Relaxed structures: Pnma Ca2Si(001) on Fm-3m MgSe(100)

4 cells of Ca2Si(001) on 10 of MgSe(100), with [100] along [011]; the film is strained by +1.6% and +0.2% in the plane and −0.4% along its normal. The learned potential PET-MAD placed the film on the substrate, for up to three pairs of terminations. DFT then relaxed up to 6 Å on each side of the interface, with the rest of the substrate held and the rest of the film rigid, and the same atoms of each slab alone.

The strained slab of Pnma Ca2Si(001) alone (80 Ca and 40 Si atoms), relaxed in r2SCAN+rVV10:
120
Lattice="7.7089 0 0 0 19.2722 0 0 0 34.56" pbc="T T F"
Ca 1.628 4.811 6.94
Ca 1.629 9.629 6.94
Ca 1.628 14.447 6.941
Ca 1.628 19.265 6.94
Ca 6.221 2.402 7.546
Ca 6.222 7.22 7.547
Ca 6.222 12.038 7.547
Ca 6.221 16.857 7.547
Si 3.231 2.401 7.567
Si 3.231 7.219 7.567
Si 3.231 12.038 7.568
Si 3.23 16.856 7.567
Ca 4.121 4.81 9.039
Ca 4.122 9.628 9.039
Ca 4.121 14.446 9.039
Ca 4.121 19.264 9.039
Si 7.135 4.811 9.157
Si 7.136 9.63 9.157
Si 7.135 14.448 9.158
Si 7.134 19.266 9.157
Ca 1.457 2.403 9.918
Ca 1.458 7.221 9.918
Ca 1.458 12.038 9.918
Ca 1.458 16.857 9.918
Ca 5.295 2.4 11.231
Ca 5.295 7.217 11.231
Ca 5.295 12.036 11.231
Ca 5.295 16.854 11.231
Si 3.223 4.803 11.871
Si 3.223 9.621 11.871
Si 3.223 14.439 11.871
Si 3.223 19.257 11.871
Ca 0.151 4.812 12.125
Ca 0.151 9.63 12.125
Ca 0.151 14.448 12.125
Ca 0.151 19.266 12.125
Ca 2.509 2.395 13.473
Ca 2.509 7.213 13.473
Ca 2.509 12.031 13.473
Ca 2.509 16.849 13.473
Si 7.145 2.404 13.728
Si 7.145 7.222 13.728
Si 7.145 12.04 13.728
Si 7.145 16.858 13.728
Ca 5.033 4.805 14.389
Ca 5.033 9.623 14.389
Ca 5.033 14.441 14.389
Ca 5.033 19.259 14.389
Ca 1.182 4.8 15.693
Ca 1.182 9.618 15.693
Ca 1.182 14.436 15.693
Ca 1.182 19.254 15.693
Si 3.294 2.403 16.351
Si 3.294 7.221 16.351
Si 3.294 12.039 16.351
Si 3.294 16.857 16.351
Ca 6.363 2.396 16.609
Ca 6.363 7.214 16.609
Ca 6.363 12.032 16.609
Ca 6.363 16.85 16.609
Ca 4.005 4.814 17.958
Ca 4.005 9.632 17.958
Ca 4.005 14.45 17.958
Ca 4.005 19.268 17.958
Si 7.077 4.803 18.211
Si 7.077 9.621 18.211
Si 7.077 14.439 18.211
Si 7.077 19.257 18.211
Ca 1.477 2.401 18.874
Ca 1.477 7.219 18.874
Ca 1.477 12.037 18.874
Ca 1.477 16.855 18.874
Ca 5.332 2.405 20.174
Ca 5.332 7.224 20.174
Ca 5.332 12.042 20.174
Ca 5.332 16.86 20.174
Si 3.223 4.803 20.836
Si 3.223 9.621 20.836
Si 3.223 14.439 20.836
Si 3.223 19.257 20.836
Ca 0.151 4.812 21.09
Ca 0.151 9.63 21.09
Ca 0.151 14.448 21.09
Ca 0.151 19.266 21.09
Ca 2.509 2.395 22.438
Ca 2.509 7.213 22.438
Ca 2.509 12.031 22.438
Ca 2.509 16.849 22.438
Si 7.145 2.404 22.693
Si 7.145 7.222 22.693
Si 7.145 12.04 22.693
Si 7.145 16.858 22.693
Ca 5.071 4.807 23.349
Ca 5.071 9.625 23.349
Ca 5.071 14.443 23.349
Ca 5.071 19.261 23.349
Ca 1.202 4.8 24.638
Ca 1.202 9.618 24.638
Ca 1.202 14.436 24.638
Ca 1.202 19.255 24.638
Si 3.25 2.392 25.383
Si 3.25 7.21 25.383
Si 3.25 12.028 25.383
Si 3.25 16.846 25.383
Ca 6.252 2.394 25.529
Ca 6.252 7.212 25.529
Ca 6.252 12.03 25.529
Ca 6.252 16.848 25.529
Ca 4.168 4.799 26.999
Si 7.133 4.805 27.002
Ca 4.168 9.617 26.999
Si 7.133 9.623 27.002
Ca 4.168 14.435 26.999
Si 7.133 14.441 27.002
Ca 4.168 19.253 26.999
Si 7.133 19.259 27.002
Ca 1.06 2.396 27.607
Ca 1.06 7.214 27.607
Ca 1.06 12.032 27.607
Ca 1.06 16.85 27.607
